Relaxed structures from a DFT study of the coincidence interface of Cu(001) with TiN(001)

They can include metastable forms and reference structures, such as a clean host or a free molecule. Learned potentials proposed many of the starting structures, and made any amorphous part.

A slab (Cu61N36Ti36), relaxed in r2SCAN with the first 18 atoms held:
133
Lattice="-7.5849 5.0566 0 -5.0566 -7.5849 0 0 0 28.6222" pbc="T T F"
Ti -5.481 -5.476 22.624
N -3.374 -5.055 22.624
Ti -8.009 -3.791 22.624
N -5.902 -3.369 22.624
Ti -3.795 -2.948 22.624
N -1.688 -2.527 22.624
Ti -10.537 -2.105 22.624
N -8.43 -1.684 22.624
Ti -6.324 -1.262 22.624
N -4.217 -0.841 22.624
Ti -2.11 -0.42 22.624
N -0.003 0.002 22.624
Ti -8.852 0.423 22.624
N -6.745 0.844 22.624
Ti -4.638 1.266 22.624
N -2.531 1.687 22.624
Ti -7.166 2.951 22.624
N -5.059 3.373 22.624
Cu -6.327 -5.481 7.275
Cu -3.794 -5.488 7.282
Cu -11.369 -2.955 7.29
Cu -8.859 -2.959 7.29
Cu -6.336 -2.949 7.282
Cu -3.795 -2.948 7.263
Cu -8.847 -0.423 7.275
Cu -6.328 -0.416 7.275
Cu -3.797 -0.408 7.282
Cu -1.264 -0.415 7.275
Cu -8.84 2.11 7.282
Cu -6.316 2.12 7.29
Cu -3.807 2.116 7.29
Cu -5.053 -6.753 9.01
Cu -7.586 -4.227 9.035
Cu -5.06 -4.215 8.997
Cu -10.101 -1.682 9.035
Cu -7.601 -1.69 9.01
Cu -5.062 -1.683 8.997
Cu -2.53 -1.681 8.997
Cu -10.113 0.843 8.997
Cu -5.074 0.842 9.035
Cu -7.575 0.851 9.01
Cu -2.538 0.857 9.01
Cu -7.59 3.388 9.035
Cu -5.059 3.373 9.039
Cu -6.274 -5.516 10.819
Cu -3.796 -5.473 10.797
Cu -8.843 -2.966 10.85
Cu -11.363 -2.939 10.85
Cu -6.32 -2.947 10.797
Cu -3.795 -2.948 10.775
Cu -6.364 -0.469 10.819
Cu -8.812 -0.37 10.819
Cu -3.794 -0.423 10.797
Cu -1.316 -0.38 10.819
Cu -8.855 2.108 10.797
Cu -6.333 2.126 10.85
Cu -3.813 2.099 10.85
Cu -7.457 -4.263 12.511
Cu -10.065 -1.553 12.511
Cu -5.11 0.714 12.511
Cu -7.718 3.424 12.511
Cu -4.988 -4.214 12.603
Cu -5.062 -1.756 12.603
Cu -2.603 -1.682 12.603
Cu -10.114 0.916 12.603
Cu -4.993 -6.805 12.742
Cu -7.652 -1.751 12.742
Cu -7.523 0.911 12.742
Cu -2.598 0.909 12.742
Cu -5.059 3.373 12.792
Cu -6.044 -5.402 14.401
Cu -3.795 -2.948 14.382
Cu -6.249 -0.699 14.401
Cu -1.546 -0.494 14.401
Cu -8.926 -0.14 14.401
Cu -8.324 -3.707 14.534
Cu -10.621 -2.42 14.534
Cu -4.555 1.58 14.534
Cu -6.852 2.868 14.534
N -5.485 -5.47 16.349
N -3.795 -2.948 16.33
N -6.317 -1.259 16.349
N -2.106 -0.426 16.349
N -8.858 0.419 16.349
Ti -5.053 -7.564 16.45
Ti -3.394 -5.07 16.401
N -8.011 -3.765 16.442
Ti -5.918 -3.349 16.401
N -10.563 -2.107 16.442
Ti -8.411 -1.69 16.45
Ti -4.196 -0.826 16.401
Ti -6.764 0.85 16.45
N -4.612 1.268 16.442
Ti -2.537 1.668 16.45
Ti -9.258 2.509 16.401
N -7.164 2.925 16.442
Ti -5.059 3.373 16.509
N -3.378 -5.051 18.431
N -5.898 -3.366 18.431
N -1.693 -2.53 18.431
N -4.213 -0.845 18.431
N -7.582 -5.9 18.46
Ti -5.483 -5.463 18.482
Ti -8 -3.784 18.514
Ti -3.795 -2.948 18.463
Ti -10.544 -2.096 18.514
N -8.428 -1.678 18.46
Ti -6.31 -1.26 18.482
Ti -2.107 -0.433 18.482
N -0.008 0.004 18.46
Ti -8.865 0.42 18.482
N -6.747 0.839 18.46
Ti -4.631 1.257 18.514
Ti -7.175 2.944 18.514
N -5.059 3.373 18.495
Ti -7.581 -5.901 20.564
N -5.48 -5.473 20.617
Ti -3.376 -5.048 20.558
N -8.006 -3.79 20.629
Ti -5.895 -3.367 20.558
N -3.795 -2.948 20.605
Ti -1.695 -2.529 20.558
N -10.539 -2.102 20.629
Ti -8.427 -1.677 20.564
N -6.321 -1.263 20.617
Ti -4.214 -0.848 20.558
N -2.11 -0.423 20.617
Ti -0.009 0.005 20.564
N -8.855 0.424 20.617
Ti -6.748 0.838 20.564
N -4.637 1.263 20.629
N -7.169 2.95 20.629
Ti -5.059 3.373 20.57

A slab (Cu62N36Ti36), relaxed in r2SCAN with the first 18 atoms held:
134
Lattice="-7.5849 5.0566 0 -5.0566 -7.5849 0 0 0 28.6222" pbc="T T F"
N -7.573 -5.888 22.624
Ti -5.466 -5.467 22.624
N -10.101 -4.203 22.624
Ti -7.994 -3.781 22.624
N -5.888 -3.36 22.624
Ti -3.781 -2.938 22.624
N -12.63 -2.517 22.624
Ti -10.523 -2.096 22.624
N -8.416 -1.674 22.624
Ti -6.309 -1.253 22.624
N -4.202 -0.832 22.624
Ti -2.095 -0.41 22.624
N -10.944 0.011 22.624
Ti -8.837 0.433 22.624
N -6.73 0.854 22.624
Ti -4.623 1.275 22.624
N -9.259 2.54 22.624
Ti -7.152 2.961 22.624
Cu -8.416 -4.626 7.187
Cu -5.893 -4.631 7.171
Cu -3.358 -4.62 7.181
Cu -10.948 -2.101 7.179
Cu -8.417 -2.1 7.181
Cu -5.882 -2.088 7.171
Cu -3.359 -2.093 7.187
Cu -8.412 0.438 7.179
Cu -5.878 0.438 7.195
Cu -3.359 0.433 7.204
Cu -0.841 0.427 7.195
Cu -8.412 2.959 7.195
Cu -5.892 2.963 7.195
Cu -7.15 -5.88 8.921
Cu -4.624 -5.885 8.913
Cu -9.673 -3.363 8.92
Cu -7.131 -3.354 8.911
Cu -4.644 -3.366 8.911
Cu -9.68 -0.832 8.901
Cu -7.152 -0.835 8.913
Cu -4.625 -0.84 8.921
Cu -2.097 -0.847 8.94
Cu -9.687 1.7 8.92
Cu -7.149 1.688 8.925
Cu -4.622 1.712 8.94
Cu -7.154 4.234 8.925
Cu -8.359 -4.588 10.728
Cu -3.378 -4.619 10.707
Cu -10.92 -2.081 10.703
Cu -8.397 -2.101 10.707
Cu -3.416 -2.132 10.728
Cu -8.439 0.418 10.703
Cu -5.884 0.407 10.721
Cu -3.359 0.433 10.702
Cu -0.835 0.458 10.721
Cu -8.396 2.938 10.732
Cu -5.908 2.984 10.732
Cu -5.887 -4.631 10.761
Cu -5.888 -2.089 10.761
Cu -2.137 -0.886 12.379
Cu -4.582 1.752 12.379
Cu -4.538 -5.875 12.519
Cu -9.608 -3.294 12.513
Cu -9.68 -0.832 12.536
Cu -7.238 -0.845 12.519
Cu -9.752 1.631 12.513
Cu -7.146 1.568 12.522
Cu -7.157 4.354 12.522
Cu -7.159 -5.929 12.627
Cu -4.696 -3.412 12.619
Cu -7.079 -3.307 12.619
Cu -4.616 -0.791 12.627
Cu -8.409 2.947 14.03
Cu -5.894 2.975 14.03
Cu -8.319 -4.402 14.348
Cu -3.457 -2.318 14.348
Cu -10.753 -2.061 14.365
Cu -8.607 0.398 14.365
Cu -5.731 -5.383 14.477
Cu -6.044 -1.336 14.477
Cu -2.173 -0.061 14.537
Cu -4.545 0.926 14.537
N -8.014 -3.785 16.335
N -3.761 -2.934 16.335
N -10.528 -2.089 16.341
N -8.832 0.426 16.341
N -5.462 -5.447 16.396
Ti -3.363 -5.018 16.39
Ti -10.109 -4.199 16.438
Ti -5.888 -3.36 16.411
Ti -8.412 -1.702 16.39
N -6.313 -1.273 16.396
Ti -6.73 0.907 16.417
Ti -9.251 2.536 16.438
N -7.152 2.961 16.403
Ti -7.573 5.015 16.417
Ti -7.585 -5.871 16.484
Ti -4.19 -0.849 16.484
N -2.093 -0.386 16.465
N -4.626 1.251 16.465
N -5.888 -3.36 18.432
N -12.624 -2.515 18.444
N -8.419 -1.673 18.419
N -10.941 0.01 18.419
N -6.736 0.852 18.444
N -7.57 -5.883 18.482
Ti -5.456 -5.463 18.482
N -10.104 -4.198 18.464
Ti -7.999 -3.775 18.495
Ti -3.776 -2.945 18.495
Ti -10.525 -2.086 18.468
Ti -6.32 -1.257 18.482
N -4.205 -0.837 18.482
Ti -2.086 -0.406 18.515
Ti -8.835 0.423 18.468
Ti -4.633 1.271 18.515
N -9.256 2.535 18.464
Ti -7.152 2.961 18.509
Ti -7.571 -5.876 20.567
N -5.463 -5.467 20.617
Ti -10.1 -4.195 20.564
N -7.994 -3.777 20.62
Ti -5.888 -3.36 20.558
N -3.781 -2.942 20.62
Ti -12.621 -2.518 20.563
N -10.522 -2.091 20.609
Ti -8.419 -1.677 20.554
N -6.312 -1.252 20.617
Ti -4.204 -0.844 20.567
N -2.093 -0.409 20.632
Ti -10.941 0.014 20.554
N -8.838 0.428 20.609
Ti -6.739 0.855 20.563
N -4.625 1.274 20.632
Ti -9.26 2.532 20.564
N -7.152 2.961 20.631

A slab (Cu62N36Ti36), relaxed in r2SCAN with the first 18 atoms held:
134
Lattice="-7.5849 5.0566 0 -5.0566 -7.5849 0 0 0 28.6222" pbc="T T F"
N -5.047 -7.571 22.624
N -7.576 -5.885 22.624
Ti -5.469 -5.464 22.624
N -3.362 -5.043 22.624
N -10.104 -4.2 22.624
Ti -7.997 -3.778 22.624
N -5.89 -3.357 22.624
Ti -3.783 -2.936 22.624
N -1.676 -2.514 22.624
Ti -10.525 -2.093 22.624
N -8.418 -1.672 22.624
Ti -6.312 -1.25 22.624
N -4.205 -0.829 22.624
Ti -2.098 -0.407 22.624
Ti -8.84 0.435 22.624
N -6.733 0.857 22.624
Ti -4.626 1.278 22.624
Ti -7.154 2.964 22.624
Cu -5.455 -5.079 7.188
Cu -7.972 -5.049 7.159
Cu -10.539 -2.478 7.188
Cu -8.022 -2.508 7.159
Cu -5.469 -2.543 7.198
Cu -2.927 -2.536 7.182
Cu -10.534 -0.002 7.196
Cu -8.04 0.023 7.163
Cu -5.469 0.014 7.181
Cu -2.898 0.005 7.163
Cu -0.404 0.03 7.196
Cu -8.01 2.564 7.182
Cu -5.468 2.571 7.198
Cu -6.746 -3.829 8.897
Cu -4.192 -3.827 8.915
Cu -9.248 -3.728 8.897
Cu -6.792 -1.263 8.869
Cu -4.164 -1.252 8.861
Cu -1.665 -1.25 8.949
Cu -9.272 1.278 8.949
Cu -6.774 1.28 8.861
Cu -4.146 1.291 8.869
Cu -6.745 3.855 8.915
Cu -6.708 -6.324 8.967
Cu -4.205 -6.307 9.008
Cu -9.286 -1.233 8.967
Cu -5.462 -2.569 10.525
Cu -5.469 0.014 10.492
Cu -5.476 2.597 10.525
Cu -7.989 -5.041 10.727
Cu -8.005 -2.516 10.727
Cu -2.969 -2.448 10.724
Cu -7.969 2.476 10.724
Cu -8.022 -0.012 10.809
Cu -2.916 0.039 10.809
Cu -0.378 -0.025 10.8
Cu -10.559 0.053 10.8
Cu -5.49 -5.142 10.899
Cu -10.504 -2.415 10.899
Cu -6.377 -1.272 12.231
Cu -4.561 1.3 12.231
Cu -4.366 -3.514 12.437
Cu -6.572 3.542 12.437
Cu -9.247 -3.885 12.525
Cu -6.747 -3.672 12.525
Cu -1.599 -1.318 12.5
Cu -9.338 1.346 12.5
Cu -8.63 -1.507 13.039
Cu -4.065 -0.992 12.993
Cu -6.872 1.02 12.993
Cu -2.308 1.535 13.039
Cu -5.124 -7.157 13.35
Cu -10.87 -0.4 13.35
Cu -5.532 -4.957 14.327
Cu -10.462 -2.599 14.327
Cu -3.316 -2.946 14.44
Cu -7.622 2.974 14.44
Cu -7.997 -3.778 14.525
Cu -6.403 -1.023 14.498
Cu -4.535 1.051 14.498
Cu -2.199 -0.421 14.556
Cu -8.738 0.449 14.556
Ti -5.031 -7.545 16.348
Ti -3.378 -5.068 16.348
Ti -7.54 -5.875 16.392
N -5.465 -5.448 16.351
N -7.997 -3.778 16.439
Ti -5.867 -3.327 16.431
N -3.775 -2.925 16.388
N -10.529 -2.109 16.351
Ti -8.454 -1.682 16.392
N -6.301 -1.266 16.41
Ti -4.207 -0.859 16.419
Ti -6.73 0.887 16.419
N -4.637 1.294 16.41
N -7.162 2.953 16.388
Ti -5.07 3.355 16.431
Ti -1.676 -2.514 16.481
N -2.094 -0.395 16.466
N -8.843 0.423 16.466
N -7.569 -5.879 18.44
N -3.367 -5.047 18.432
N -10.107 -4.198 18.447
N -5.887 -3.359 18.447
N -12.627 -2.51 18.432
N -8.425 -1.678 18.44
N -4.203 -0.83 18.45
N -6.734 0.858 18.45
Ti -5.462 -5.468 18.474
Ti -7.997 -3.778 18.491
Ti -3.776 -2.946 18.499
N -1.676 -2.514 18.476
Ti -10.533 -2.089 18.474
Ti -6.324 -1.243 18.494
Ti -2.089 -0.386 18.499
Ti -8.849 0.414 18.499
Ti -4.614 1.271 18.494
Ti -7.161 2.974 18.499
Ti -7.572 -5.883 20.568
N -5.469 -5.464 20.611
Ti -3.37 -5.048 20.57
Ti -10.109 -4.199 20.56
N -7.997 -3.778 20.618
Ti -5.885 -3.358 20.56
N -3.782 -2.937 20.621
Ti -12.624 -2.509 20.57
Ti -1.676 -2.514 20.566
N -10.525 -2.093 20.611
Ti -8.422 -1.674 20.568
N -6.314 -1.251 20.62
Ti -4.21 -0.829 20.567
N -2.096 -0.405 20.62
N -8.842 0.433 20.62
Ti -6.728 0.857 20.567
N -4.623 1.279 20.62
N -7.155 2.965 20.621

A slab (Cu63N36Ti36), relaxed in r2SCAN with the first 18 atoms held:
135
Lattice="-7.5849 5.0566 0 -5.0566 -7.5849 0 0 0 28.6222" pbc="T T F"
Ti -5.482 -5.478 22.624
N -3.375 -5.057 22.624
Ti -8.01 -3.793 22.624
N -5.903 -3.371 22.624
Ti -3.796 -2.95 22.624
N -1.689 -2.529 22.624
Ti -10.539 -2.107 22.624
N -8.432 -1.686 22.624
Ti -6.325 -1.265 22.624
N -4.218 -0.843 22.624
Ti -2.111 -0.422 22.624
N -0.004 0 22.624
Ti -8.853 0.421 22.624
N -6.746 0.842 22.624
Ti -4.639 1.264 22.624
N -2.532 1.685 22.624
Ti -7.167 2.949 22.624
N -5.061 3.371 22.624
Cu -5.956 -6.263 7.082
Cu -8.492 -3.73 7.092
Cu -5.965 -3.731 7.088
Cu -3.425 -3.728 7.081
Cu -11.013 -1.212 7.086
Cu -8.487 -1.201 7.103
Cu -5.966 -1.199 7.09
Cu -3.426 -1.2 7.089
Cu -0.903 -1.207 7.093
Cu -8.488 1.317 7.097
Cu -5.96 1.321 7.103
Cu -3.437 1.329 7.091
Cu -5.963 3.85 7.101
Cu -7.217 -5.006 8.82
Cu -4.684 -4.994 8.811
Cu -12.286 -2.463 8.82
Cu -9.753 -2.465 8.837
Cu -7.227 -2.471 8.823
Cu -4.695 -2.469 8.812
Cu -2.164 -2.467 8.818
Cu -9.77 0.058 8.833
Cu -7.227 0.063 8.841
Cu -4.689 0.051 8.824
Cu -2.164 0.073 8.828
Cu -7.23 2.58 8.835
Cu -4.695 2.593 8.826
Cu -5.921 -6.242 10.639
Cu -5.944 -3.753 10.61
Cu -8.47 -3.743 10.617
Cu -3.445 -3.704 10.638
Cu -8.505 -1.196 10.637
Cu -5.955 -1.229 10.611
Cu -3.415 -1.216 10.622
Cu -0.904 -1.189 10.624
Cu -8.527 1.324 10.631
Cu -5.926 1.313 10.632
Cu -3.44 1.331 10.635
Cu -5.984 3.858 10.615
Cu -11.045 -1.204 10.656
Cu -9.78 -2.514 12.344
Cu -2.127 0.12 12.335
Cu -7.251 2.563 12.323
Cu -7.173 -2.527 12.408
Cu -4.735 -2.491 12.443
Cu -4.66 -0.067 12.447
Cu -7.209 0.04 12.368
Cu -9.865 0.119 12.444
Cu -4.685 2.659 12.444
Cu -7.166 -4.97 12.455
Cu -4.671 -4.951 12.497
Cu -2.175 -2.382 12.539
Cu -12.304 -2.497 12.616
Cu -8.534 -1.243 13.887
Cu -5.938 1.281 13.985
Cu -3.43 1.313 14.022
Cu -8.576 1.205 14.21
Cu -5.827 -6.025 14.325
Cu -8.285 -3.717 14.333
Cu -6.073 -1.288 14.324
Cu -3.569 -2.934 14.449
Cu -10.75 -2.176 14.489
Cu -2.012 -0.731 14.506
Cu -7.229 3.326 14.526
N -5.496 -5.48 16.316
N -6.309 -1.271 16.346
Ti -7.6 -5.884 16.429
N -8.014 -3.79 16.35
Ti -5.896 -3.395 16.396
N -3.796 -2.971 16.382
N -10.55 -2.094 16.426
Ti -8.431 -1.686 16.401
Ti -4.223 -0.784 16.408
N -2.113 -0.442 16.448
Ti -10.934 0.003 16.408
N -8.843 0.438 16.363
Ti -6.765 0.832 16.418
N -4.639 1.262 16.398
Ti -5.063 3.304 16.424
Ti -5.069 -7.556 16.471
Ti -9.262 2.512 16.471
N -7.167 2.972 16.463
N -3.375 -5.055 18.429
N -5.902 -3.371 18.419
N -8.428 -1.689 18.444
N -4.224 -0.845 18.44
N -5.058 3.367 18.447
N -5.059 -7.579 18.477
Ti -5.485 -5.473 18.488
Ti -8.012 -3.786 18.483
Ti -3.8 -2.948 18.475
N -1.692 -2.533 18.477
Ti -10.53 -2.106 18.489
Ti -6.323 -1.272 18.471
Ti -2.12 -0.422 18.505
Ti -8.847 0.411 18.5
N -6.745 0.838 18.456
Ti -4.641 1.257 18.505
N -2.534 1.69 18.459
Ti -7.166 2.955 18.508
Ti -5.063 -7.574 20.567
Ti -7.587 -5.893 20.563
N -5.481 -5.475 20.619
Ti -3.373 -5.056 20.558
N -8.009 -3.79 20.613
Ti -5.906 -3.375 20.551
N -3.8 -2.949 20.615
Ti -1.692 -2.537 20.566
N -10.536 -2.109 20.619
Ti -8.428 -1.685 20.562
N -6.324 -1.269 20.61
Ti -4.223 -0.841 20.562
N -2.113 -0.422 20.626
N -8.853 0.418 20.624
Ti -6.75 0.834 20.565
N -4.64 1.263 20.63
N -7.166 2.95 20.63
Ti -5.052 3.367 20.563

A slab (Cu63N36Ti36), relaxed in r2SCAN with the first 18 atoms held:
135
Lattice="-7.5849 5.0566 0 -5.0566 -7.5849 0 0 0 28.6222" pbc="T T F"
Ti -5.48 -5.479 22.624
N -3.373 -5.058 22.624
Ti -8.008 -3.794 22.624
N -5.901 -3.372 22.624
Ti -3.794 -2.951 22.624
N -1.687 -2.53 22.624
Ti -10.536 -2.108 22.624
N -8.429 -1.687 22.624
Ti -6.322 -1.265 22.624
N -4.215 -0.844 22.624
Ti -2.109 -0.423 22.624
N -0.002 -0.001 22.624
Ti -8.851 0.42 22.624
N -6.744 0.841 22.624
Ti -4.637 1.263 22.624
N -2.53 1.684 22.624
Ti -7.165 2.948 22.624
N -5.058 3.37 22.624
Cu -5.406 -5.451 7.11
Cu -7.893 -5.441 7.116
Cu -10.444 -2.92 7.103
Cu -7.91 -2.94 7.094
Cu -5.39 -2.923 7.102
Cu -2.837 -2.896 7.074
Cu -10.451 -0.389 7.106
Cu -7.901 -0.377 7.076
Cu -5.361 -0.382 7.117
Cu -2.817 -0.372 7.099
Cu -0.328 -0.378 7.104
Cu -7.89 2.174 7.082
Cu -5.365 2.151 7.107
Cu -4.132 -4.166 8.8
Cu -11.732 -1.672 8.837
Cu -9.158 -1.654 8.794
Cu -6.656 -1.667 8.809
Cu -4.064 -1.655 8.807
Cu -9.161 0.92 8.793
Cu -6.654 0.904 8.806
Cu -4.075 0.892 8.832
Cu -9.178 -4.177 8.853
Cu -6.655 -4.197 8.888
Cu -1.56 -1.64 8.867
Cu -1.585 0.868 8.895
Cu -6.646 3.418 8.864
Cu -10.451 -0.373 10.46
Cu -5.345 -0.38 10.464
Cu -10.386 -2.882 10.639
Cu -5.33 -2.898 10.592
Cu -7.92 -0.359 10.596
Cu -5.421 2.139 10.637
Cu -7.955 -5.483 10.71
Cu -5.392 -5.496 10.697
Cu -7.944 -2.873 10.658
Cu -2.826 -2.908 10.656
Cu -2.78 -0.404 10.731
Cu -7.912 2.13 10.698
Cu -0.318 -0.383 10.758
Cu -6.485 -1.466 12.204
Cu -6.701 -4.107 12.299
Cu -9.356 0.572 12.34
Cu -4.375 0.72 12.317
Cu -4.167 -4.178 12.386
Cu -11.238 -1.455 12.44
Cu -6.551 3.483 12.387
Cu -3.965 -1.63 12.534
Cu -9.229 -4.263 12.553
Cu -1.476 -2.12 12.782
Cu -6.862 0.989 12.758
Cu -8.717 -1.728 13.041
Cu -2.45 1.557 13.405
Cu -0.454 0.024 13.454
Cu -5.57 -2.876 13.882
Cu -5.334 -5.282 14.345
Cu -3.257 -3.134 14.405
Cu -10.569 -2.71 14.35
Cu -2.575 -0.626 14.399
Cu -7.92 -3.708 14.47
Cu -6.557 -0.811 14.472
Cu -8.654 0.58 14.532
Cu -4.843 1.466 14.461
Cu -7.198 2.815 14.524
Ti -5.067 -7.573 16.34
N -10.533 -2.112 16.334
Ti -2.526 1.655 16.339
N -5.464 -5.478 16.36
N -7.999 -3.795 16.416
Ti -5.878 -3.375 16.412
N -3.781 -2.958 16.405
Ti -1.689 -2.496 16.442
Ti -8.453 -1.686 16.391
N -6.323 -1.245 16.402
Ti -4.259 -0.865 16.422
N -2.126 -0.429 16.375
Ti -10.939 -0.026 16.414
N -4.647 1.277 16.409
Ti -10.097 -4.218 16.452
N -8.854 0.409 16.45
Ti -6.738 0.871 16.476
N -7.183 2.95 16.452
N -5.06 -7.579 18.427
N -3.375 -5.063 18.438
N -8.433 -1.692 18.437
N -4.217 -0.845 18.446
N -2.527 1.681 18.423
Ti -5.486 -5.49 18.473
N -10.111 -4.211 18.459
Ti -7.989 -3.802 18.488
N -5.897 -3.376 18.45
Ti -3.793 -2.958 18.49
N -1.694 -2.524 18.464
Ti -10.542 -2.113 18.481
Ti -6.335 -1.27 18.497
Ti -2.11 -0.409 18.477
Ti -8.851 0.419 18.503
N -6.743 0.846 18.479
Ti -4.622 1.268 18.498
Ti -7.178 2.969 18.51
Ti -5.059 -7.58 20.567
N -5.48 -5.48 20.607
Ti -3.379 -5.063 20.561
Ti -10.114 -4.209 20.561
N -8.006 -3.797 20.614
Ti -5.901 -3.377 20.565
N -3.794 -2.953 20.62
Ti -1.691 -2.523 20.569
N -10.537 -2.108 20.616
Ti -8.43 -1.691 20.566
N -6.323 -1.267 20.622
Ti -4.216 -0.845 20.563
N -2.109 -0.42 20.613
N -8.853 0.42 20.623
Ti -6.742 0.841 20.568
N -4.634 1.264 20.622
Ti -2.523 1.681 20.568
N -7.165 2.952 20.624

A slab (Cu64N36Ti36), relaxed in r2SCAN with the first 18 atoms held:
136
Lattice="-7.5849 5.0566 0 -5.0566 -7.5849 0 0 0 28.6222" pbc="T T F"
Ti -5.487 -5.494 22.624
Ti -8.015 -3.808 22.624
N -5.908 -3.387 22.624
Ti -3.801 -2.966 22.624
Ti -10.543 -2.123 22.624
N -8.436 -1.701 22.624
Ti -6.33 -1.28 22.624
N -4.223 -0.859 22.624
Ti -2.116 -0.437 22.624
N -10.965 -0.016 22.624
Ti -8.858 0.405 22.624
N -6.751 0.827 22.624
Ti -4.644 1.248 22.624
N -2.537 1.67 22.624
N -9.279 2.512 22.624
Ti -7.172 2.934 22.624
N -5.065 3.355 22.624
N -7.594 5.041 22.624
Cu -7.59 -5.495 7.017
Cu -5.069 -5.495 7.011
Cu -10.123 -2.96 7.002
Cu -7.595 -2.971 7.003
Cu -5.063 -2.971 7.01
Cu -2.54 -2.961 7.01
Cu -10.121 -0.434 7.006
Cu -7.594 -0.437 6.997
Cu -5.067 -0.441 7.006
Cu -2.533 -0.437 7.011
Cu -7.592 2.096 7.003
Cu -5.064 2.085 7.002
Cu -7.598 4.621 7.017
Cu -8.868 -4.228 8.738
Cu -6.331 -4.221 8.75
Cu -3.795 -4.234 8.739
Cu -11.384 -1.7 8.742
Cu -8.849 -1.698 8.73
Cu -6.335 -1.709 8.738
Cu -3.807 -1.697 8.739
Cu -1.271 -1.71 8.75
Cu -8.853 0.834 8.738
Cu -6.338 0.823 8.73
Cu -3.804 0.825 8.742
Cu -1.273 0.827 8.749
Cu -6.319 3.353 8.738
Cu -7.612 -5.472 10.54
Cu -5.057 -5.492 10.531
Cu -7.618 -2.954 10.549
Cu -10.109 -2.945 10.544
Cu -10.087 -0.437 10.537
Cu -5.1 -0.438 10.537
Cu -2.546 -0.439 10.531
Cu -7.569 2.079 10.549
Cu -5.078 2.071 10.544
Cu -7.575 4.597 10.54
Cu -5.045 -2.965 10.55
Cu -2.557 -2.966 10.55
Cu -7.594 -0.437 10.553
Cu -8.924 -4.168 12.339
Cu -6.324 -4.228 12.325
Cu -11.336 -1.673 12.286
Cu -6.359 -1.738 12.283
Cu -1.279 -1.704 12.325
Cu -3.851 0.798 12.286
Cu -1.273 0.827 12.272
Cu -8.829 0.863 12.283
Cu -6.263 3.293 12.339
Cu -3.783 -4.306 12.376
Cu -3.82 -1.625 12.376
Cu -8.84 -1.624 12.53
Cu -6.348 0.75 12.53
Cu -7.66 -5.53 13.846
Cu -7.528 4.655 13.846
Cu -5.056 -2.98 13.971
Cu -2.546 -2.951 13.971
Cu -7.727 -3.107 14.222
Cu -7.461 2.232 14.222
Cu -5.193 -5.532 14.297
Cu -2.409 -0.399 14.297
Cu -10.352 -2.008 14.455
Cu -6.411 -0.942 14.498
Cu -8.776 0.067 14.498
Cu -4.835 1.133 14.455
N -8.009 -3.79 16.344
N -7.179 2.915 16.344
N -5.474 -5.495 16.359
Ti -3.382 -5.003 16.416
Ti -5.918 -3.406 16.41
N -3.801 -2.966 16.401
Ti -1.685 -2.525 16.41
N -10.53 -2.136 16.409
N -6.329 -1.259 16.447
Ti -4.221 -0.929 16.416
N -2.128 -0.437 16.359
N -8.859 0.385 16.447
N -4.658 1.261 16.409
Ti -2.544 1.67 16.392
Ti -5.065 3.355 16.41
Ti -7.587 5.04 16.392
Ti -8.431 -1.725 16.462
Ti -6.757 0.85 16.462
N -3.383 -5.07 18.443
N -4.219 -0.862 18.443
N -2.538 1.668 18.438
N -5.065 3.355 18.427
N -7.593 5.042 18.438
Ti -5.487 -5.501 18.482
Ti -8.01 -3.817 18.493
N -5.907 -3.392 18.452
Ti -3.801 -2.966 18.504
N -1.695 -2.54 18.452
Ti -10.549 -2.119 18.483
N -8.439 -1.707 18.474
Ti -6.328 -1.279 18.501
Ti -2.115 -0.43 18.482
Ti -8.86 0.404 18.501
N -6.749 0.832 18.474
Ti -4.639 1.244 18.483
Ti -7.177 2.942 18.493
N -5.487 -5.497 20.613
Ti -3.386 -5.069 20.563
N -8.017 -3.812 20.621
Ti -5.912 -3.394 20.564
N -3.801 -2.966 20.63
N -10.546 -2.121 20.617
Ti -8.436 -1.709 20.567
N -6.328 -1.28 20.626
Ti -4.217 -0.862 20.563
N -2.116 -0.434 20.613
Ti -0.012 -0.017 20.56
N -8.859 0.405 20.626
Ti -6.752 0.835 20.567
N -4.642 1.247 20.617
Ti -2.534 1.67 20.56
Ti -9.275 2.519 20.564
N -7.171 2.937 20.621
Ti -5.065 3.355 20.558
